Relaxed crystal structures

CuPt3O6 (Cmmm), relaxed in r2SCAN+U:
{"group": "Cmmm", "cell": {"a": 7.158, "b": 9.975, "c": 3.132}, "sites": [["Pt", "4e", 0.25, 0.25, 0], ["Pt", "2d", 0, 0, 0.5], ["Cu", "2c", 0.5, 0, 0.5], ["O", "8q", 0.2072, 0.1285, 0.5], ["O", "4i", 0, 0.3529, 0]]}

BaCu2O4 (C2/m), relaxed in r2SCAN+U:
{"group": "C2/m", "cell": {"a": 19.263, "b": 5.333, "c": 6.508, "beta": 99.82}, "sites": [["Ba", "2a", 0, 0, 0], ["Ba", "4i", 0.6683, 0, 0.5851], ["Cu", "2c", 0, 0, 0.5], ["Cu", "2d", 0, 0.5, 0.5], ["Cu", "4i", 0.1709, 0, 0.0854], ["Cu", "4i", 0.6683, 0, 0.0884], ["O", "8j", 0.0446, 0.25, 0.3837], ["O", "8j", 0.212, 0.2512, 0.2524], ["O", "8j", 0.1249, 0.2494, 0.9258]]}
